Relaxed surfaces of RbMo2Ta7N10 (P-6m2)

Miller indices refer to the conventional cell with roughly a = 3.0 Å, c = 29.8 Å. A slab's termination, or an adsorbate's site, needn't be the most stable one. Unless it was free, the lattice is the bulk crystal's, which may come from another functional.

A (0001) slab (4 Mo, 20 N, 2 Rb and 14 Ta atoms), relaxed in r2SCAN+rVV10:
40
Lattice="2.9326 0 0 0 5.0794 0 0 0 45.6161" pbc="T T F"
Rb 0 5.049 8.109
N 0 1.7 10.145
N 1.466 4.229 10.151
Mo 1.466 0.854 11.327
Mo 0 3.381 11.321
N 0 1.696 12.761
N 1.466 4.234 12.76
Ta 1.466 0.848 14.17
Ta 0 3.389 14.168
N 0 1.695 15.617
N 1.466 4.235 15.617
Ta 1.466 0.848 17.051
Ta 0 3.388 17.051
N 0 1.695 18.492
N 1.466 4.235 18.492
Ta 1.466 0.848 19.93
Ta 0 3.388 19.93
N 0 1.695 21.369
N 1.466 4.234 21.369
Ta 1.466 0.848 22.808
Ta 0 3.388 22.808
N 0 1.695 24.247
N 1.466 4.234 24.247
Ta 1.466 0.848 25.686
Ta 0 3.388 25.686
N 0 1.695 27.124
N 1.466 4.235 27.124
Ta 1.466 0.848 28.565
Ta 0 3.388 28.565
N 0 1.695 29.999
N 1.466 4.235 29.999
Ta 1.466 0.849 31.448
Ta 0 3.387 31.446
N 0 1.694 32.856
N 1.466 4.236 32.855
Mo 1.466 0.841 34.295
Mo 0 3.394 34.289
N 0 1.689 35.465
N 1.466 4.24 35.471
Rb 1.466 2.509 37.507

A (10-12) slab (10 Mo, 50 N, 5 Rb and 35 Ta atoms), relaxed in r2SCAN+rVV10 with the first 48 atoms held:
100
Lattice="2.9326 0 0 0 30.1471 0 0 0 30.3388" pbc="T T F"
N 1.466 26.993 12.22
N 0 12.657 12.346
Ta 0 22.877 12.375
Ta 1.466 8.257 12.453
N 0 15.493 12.831
Ta 1.466 11.095 12.938
Mo 0 25.677 12.854
N 1.466 1.157 12.957
N 0 18.33 13.316
N 1.466 3.737 13.398
Ta 1.466 13.932 13.423
N 0 21.165 13.8
N 1.466 6.557 13.88
Ta 1.466 16.77 13.908
Mo 0 2.188 13.992
N 0 23.985 14.282
Rb 1.466 28.863 14.257
N 1.466 9.392 14.364
Ta 1.466 19.608 14.393
Ta 0 4.988 14.471
N 0 26.565 14.723
N 1.466 12.229 14.849
Ta 1.466 22.449 14.879
Ta 0 7.829 14.956
N 1.466 15.066 15.334
Ta 0 10.667 15.441
Mo 1.466 25.249 15.357
N 0 0.729 15.46
N 1.466 17.902 15.819
N 0 3.309 15.901
Ta 0 13.505 15.926
N 1.466 20.737 16.304
N 0 6.129 16.383
Ta 0 16.342 16.411
Mo 1.466 1.76 16.495
N 1.466 23.557 16.786
Rb 0 28.435 16.761
N 0 8.964 16.868
Ta 0 19.18 16.896
Ta 1.466 4.56 16.974
N 1.466 26.138 17.227
N 0 11.801 17.353
Ta 0 22.021 17.382
Ta 1.466 7.401 17.46
N 0 14.638 17.838
Ta 1.466 10.239 17.945
Mo 0 24.821 17.861
N 1.466 0.301 17.964
N 1.466 2.226 7.99
Rb 1.466 29.839 8.408
N 1.466 4.674 8.612
Mo 0 3.068 8.925
N 1.466 7.426 9.079
Ta 0 5.911 9.432
N 1.466 10.245 9.552
N 0 26.967 9.657
Ta 0 8.734 9.906
N 1.466 13.071 10.033
N 0 1.63 10.366
Ta 0 11.556 10.384
N 1.466 15.907 10.516
Mo 1.466 26.102 10.465
N 0 4.174 10.935
Ta 0 14.382 10.868
N 1.466 18.754 11.005
N 0 6.995 11.394
Ta 0 17.212 11.353
Mo 1.466 2.632 11.485
N 1.466 21.616 11.526
Rb 0 29.357 11.476
N 1.466 24.467 11.826
N 0 9.824 11.872
Ta 0 20.04 11.851
Ta 1.466 5.429 11.971
N 0 17.458 18.323
N 1.466 2.902 18.375
Ta 1.466 13.07 18.436
N 0 20.269 18.786
Mo 0 1.399 18.867
N 1.466 5.708 18.864
Ta 1.466 15.897 18.924
N 0 23.077 19.249
N 1.466 8.54 19.345
Ta 1.466 18.712 19.396
Ta 0 4.137 19.469
N 1.466 11.37 19.836
Ta 1.466 21.516 19.837
N 0 25.565 19.87
Rb 1.466 27.833 19.899
Ta 0 6.981 19.952
N 1.466 14.201 20.324
Mo 1.466 24.255 20.298
Ta 0 9.808 20.445
N 1.466 17.037 20.81
Ta 0 12.639 20.932
N 1.466 19.854 21.29
Ta 0 15.464 21.428
N 1.466 22.564 21.704
Ta 0 18.309 21.888
Ta 0 21.22 22.228

A (10-11) slab (10 Mo, 50 N, 5 Rb and 35 Ta atoms), relaxed in r2SCAN+rVV10 with the first 37 atoms held:
100
Lattice="2.9326 0 0 1.4663 29.8244 0 0 0 28.9221" pbc="T T F"
Ta 1.466 11.575 12.158
N 2.933 21.683 12.172
Ta 1.466 14.444 12.403
N 2.933 24.533 12.416
Ta 1.466 17.312 12.648
N 2.933 27.141 12.639
Ta 1.466 20.18 12.893
N 1.466 1.674 13.011
Ta 1.466 23.052 13.139
N 1.466 4.282 13.234
Mo 1.466 25.882 13.381
N 1.466 7.133 13.477
N 1.466 9.998 13.722
Mo 2.933 2.789 13.956
N 1.466 12.866 13.967
Ta 2.933 5.619 14.198
N 1.466 15.733 14.213
Ta 2.933 8.491 14.443
N 1.466 18.601 14.458
Rb 2.933 29.176 14.512
Ta 2.933 11.359 14.688
N 1.466 21.466 14.703
Ta 2.933 14.227 14.934
N 1.466 24.317 14.946
Ta 2.933 17.096 15.179
N 1.466 26.925 15.169
Ta 2.933 19.964 15.424
N 2.933 1.458 15.541
Ta 2.933 22.836 15.669
N 2.933 4.066 15.764
Mo 2.933 25.666 15.911
N 2.933 6.916 16.008
N 2.933 9.782 16.253
Mo 1.466 2.572 16.486
N 2.933 12.649 16.498
Ta 1.466 5.402 16.728
N 2.933 15.517 16.743
N 1.466 2.257 8.02
N 1.466 4.781 8.387
N 1.466 7.574 8.62
Rb 2.933 29.362 8.554
Mo 2.933 3.181 8.844
N 1.466 10.433 8.855
Ta 2.933 6.085 9.096
N 1.466 13.292 9.102
Ta 2.933 8.951 9.33
N 1.466 16.156 9.347
Ta 2.933 11.81 9.574
N 1.466 19.02 9.589
Ta 2.933 14.673 9.82
N 1.466 21.887 9.836
Ta 2.933 17.537 10.064
N 1.466 24.717 10.095
N 1.466 27.293 10.094
Ta 2.933 20.402 10.308
N 2.933 1.951 10.429
Ta 2.933 23.27 10.564
N 2.933 4.518 10.757
Mo 2.933 26.16 10.814
N 2.933 7.363 10.963
N 2.933 10.221 11.199
Mo 1.466 3.029 11.442
N 2.933 13.083 11.446
Ta 1.466 5.853 11.671
N 2.933 15.951 11.691
Rb 1.466 29.447 11.727
Ta 1.466 8.717 11.911
N 2.933 18.818 11.936
Ta 1.466 8.28 16.976
N 2.933 18.367 16.988
Ta 1.466 11.143 17.226
N 2.933 21.224 17.229
Rb 1.466 28.945 17.306
Ta 1.466 14.005 17.469
N 2.933 24.074 17.471
Ta 1.466 16.861 17.716
N 2.933 26.668 17.777
Ta 1.466 19.713 17.953
N 1.466 1.34 18.21
Ta 1.466 22.568 18.181
N 1.466 3.913 18.268
Mo 1.466 25.423 18.443
N 1.466 6.727 18.513
N 1.466 9.576 18.76
Mo 2.933 2.496 18.934
N 1.466 12.431 19.009
Ta 2.933 5.231 19.259
N 1.466 15.285 19.255
Ta 2.933 8.081 19.497
N 1.466 18.134 19.495
N 1.466 20.972 19.73
Ta 2.933 10.928 19.754
N 1.466 23.773 19.938
Ta 2.933 13.783 19.991
Ta 2.933 16.634 20.247
N 1.466 26.319 20.39
Ta 2.933 19.475 20.471
Rb 2.933 28.579 20.463
Ta 2.933 22.32 20.708
Mo 2.933 25.033 20.845

A (10-13) slab (10 Mo, 50 N, 5 Rb and 35 Ta atoms), relaxed in r2SCAN+rVV10 with the first 58 atoms held:
100
Lattice="2.9326 0 0 1.4663 30.6773 0 0 0 31.2035" pbc="T T F"
N 1.466 0.646 12.22
N 1.466 21.15 12.233
Ta 1.466 7.764 12.297
N 2.933 12.158 12.55
Ta 2.933 19.549 12.697
N 1.466 3.182 12.87
N 1.466 23.921 12.944
Ta 1.466 10.552 13.012
Mo 2.933 1.59 13.336
N 2.933 14.945 13.264
Rb 2.933 28.785 13.317
Ta 2.933 22.341 13.413
N 1.466 5.953 13.581
N 1.466 26.457 13.594
Ta 1.466 13.341 13.727
Ta 2.933 4.341 14.041
N 2.933 17.733 13.979
Mo 2.933 25.093 14.118
N 1.466 8.739 14.295
Ta 1.466 16.13 14.442
N 2.933 0.015 14.68
N 2.933 20.519 14.694
Ta 2.933 7.133 14.757
N 1.466 11.527 15.01
Ta 1.466 18.918 15.157
N 2.933 2.551 15.33
N 2.933 23.29 15.404
Ta 2.933 9.922 15.472
N 1.466 14.315 15.725
Mo 1.466 0.959 15.796
Rb 1.466 28.154 15.777
Ta 1.466 21.711 15.873
N 2.933 5.322 16.041
N 2.933 25.826 16.054
Ta 2.933 12.71 16.187
N 1.466 17.102 16.439
Ta 1.466 3.71 16.502
Mo 1.466 24.462 16.578
N 2.933 8.108 16.755
Ta 2.933 15.499 16.902
N 2.933 30.062 17.14
Ta 1.466 6.503 17.217
N 1.466 19.888 17.154
N 2.933 10.896 17.47
Ta 2.933 18.288 17.617
N 1.466 1.92 17.791
Ta 1.466 9.291 17.932
N 1.466 22.659 17.864
N 2.933 13.684 18.185
Rb 2.933 27.523 18.237
Mo 2.933 0.328 18.256
Ta 2.933 21.08 18.333
N 1.466 4.691 18.501
N 1.466 25.195 18.514
Ta 1.466 12.08 18.647
N 2.933 16.471 18.9
Ta 2.933 3.079 18.962
Mo 2.933 23.831 19.039
N 1.466 4.382 8.224
Mo 2.933 2.97 8.619
N 1.466 7.196 8.848
Ta 2.933 5.715 9.101
N 1.466 9.979 9.565
N 2.933 1.386 9.717
Ta 2.933 8.473 9.81
N 1.466 12.761 10.276
Rb 1.466 29.518 10.271
N 2.933 3.862 10.472
Ta 2.933 11.235 10.513
Mo 1.466 2.253 10.917
N 1.466 15.547 10.992
N 2.933 6.597 11.129
N 2.933 26.655 11.07
Ta 2.933 14.006 11.221
Ta 1.466 5.005 11.596
N 1.466 18.328 11.746
N 2.933 9.37 11.843
Mo 1.466 25.705 11.775
Ta 2.933 16.782 11.939
N 1.466 7.484 19.19
Ta 1.466 14.858 19.369
N 2.933 19.226 19.589
N 1.466 29.896 19.58
Ta 2.933 5.882 19.683
N 1.466 10.269 19.906
Ta 1.466 17.626 20.072
N 2.933 21.991 20.28
Ta 2.933 8.663 20.388
N 1.466 13.053 20.622
Ta 1.466 20.385 20.739
Ta 2.933 11.445 21.105
N 2.933 24.433 21.096
Rb 1.466 26.7 21.239
N 1.466 15.84 21.343
Mo 1.466 23.083 21.417
Ta 2.933 14.221 21.825
N 1.466 18.611 22.051
Ta 2.933 17.021 22.524
N 1.466 21.281 22.683
Ta 2.933 19.895 23.097

A (10-10) slab (10 Mo, 50 N, 5 Rb and 35 Ta atoms), relaxed in r2SCAN+rVV10 with the first 30 atoms held:
100
Lattice="2.9326 0 0 0 29.7161 0 0 0 27.752" pbc="T T F"
Mo 1.466 3.378 12.183
Ta 1.466 6.218 12.183
Ta 1.466 9.1 12.183
Ta 1.466 11.979 12.183
Ta 1.466 14.858 12.183
Ta 1.466 17.737 12.183
Ta 1.466 20.616 12.183
Ta 1.466 23.498 12.183
Mo 1.466 26.338 12.183
Rb 0 0 13.029
N 1.466 2.187 13.876
N 1.466 4.804 13.876
N 1.466 7.665 13.876
N 1.466 10.541 13.876
N 1.466 13.419 13.876
N 1.466 16.297 13.876
N 1.466 19.175 13.876
N 1.466 22.051 13.876
N 1.466 24.912 13.876
N 1.466 27.53 13.876
Mo 0 3.378 14.723
Ta 0 6.218 14.723
Ta 0 9.1 14.723
Ta 0 11.979 14.723
Ta 0 14.858 14.723
Ta 0 17.737 14.723
Ta 0 20.616 14.723
Ta 0 23.498 14.723
Mo 0 26.338 14.723
Rb 1.466 0 15.569
Rb 0 0 7.343
N 1.466 2.214 8.764
N 1.466 27.502 8.764
N 1.466 4.806 9.009
N 1.466 7.652 8.999
N 1.466 10.535 8.99
N 1.466 13.418 8.992
N 1.466 16.299 8.992
N 1.466 19.181 8.99
N 1.466 22.064 8.999
N 1.466 24.91 9.009
Mo 0 3.307 9.574
Ta 0 6.209 9.607
Ta 0 9.096 9.591
Ta 0 11.977 9.59
Ta 0 14.858 9.588
Ta 0 17.74 9.59
Ta 0 20.62 9.591
Ta 0 23.507 9.607
Mo 0 26.409 9.574
Rb 1.466 0 10.317
N 0 2.215 11.292
N 0 10.539 11.344
N 0 13.418 11.345
N 0 16.298 11.345
N 0 19.177 11.344
N 0 27.501 11.292
N 0 4.811 11.38
N 0 7.662 11.35
N 0 22.054 11.35
N 0 24.905 11.38
N 0 4.829 16.403
N 0 7.692 16.412
N 0 10.557 16.418
N 0 13.424 16.42
N 0 16.293 16.42
N 0 19.159 16.418
N 0 22.025 16.412
N 0 24.887 16.403
N 0 2.214 16.479
N 0 27.502 16.479
Mo 1.466 3.405 17.247
Ta 1.466 6.27 17.243
Ta 1.466 23.446 17.243
Mo 1.466 26.312 17.247
Ta 1.466 9.133 17.264
Ta 1.466 11.994 17.272
Ta 1.466 14.858 17.271
Ta 1.466 17.722 17.272
Ta 1.466 20.583 17.264
Rb 0 0 18.753
N 1.466 4.923 18.883
N 1.466 7.723 18.924
N 1.466 10.57 18.935
N 1.466 13.428 18.941
N 1.466 16.288 18.941
N 1.466 19.146 18.935
N 1.466 21.993 18.924
N 1.466 24.793 18.883
N 1.466 2.373 19.116
N 1.466 27.343 19.116
Mo 0 3.563 19.673
Mo 0 26.153 19.673
Ta 0 6.291 19.774
Ta 0 9.15 19.795
Ta 0 11.998 19.812
Ta 0 14.858 19.804
Ta 0 17.718 19.812
Ta 0 20.566 19.795
Ta 0 23.425 19.774
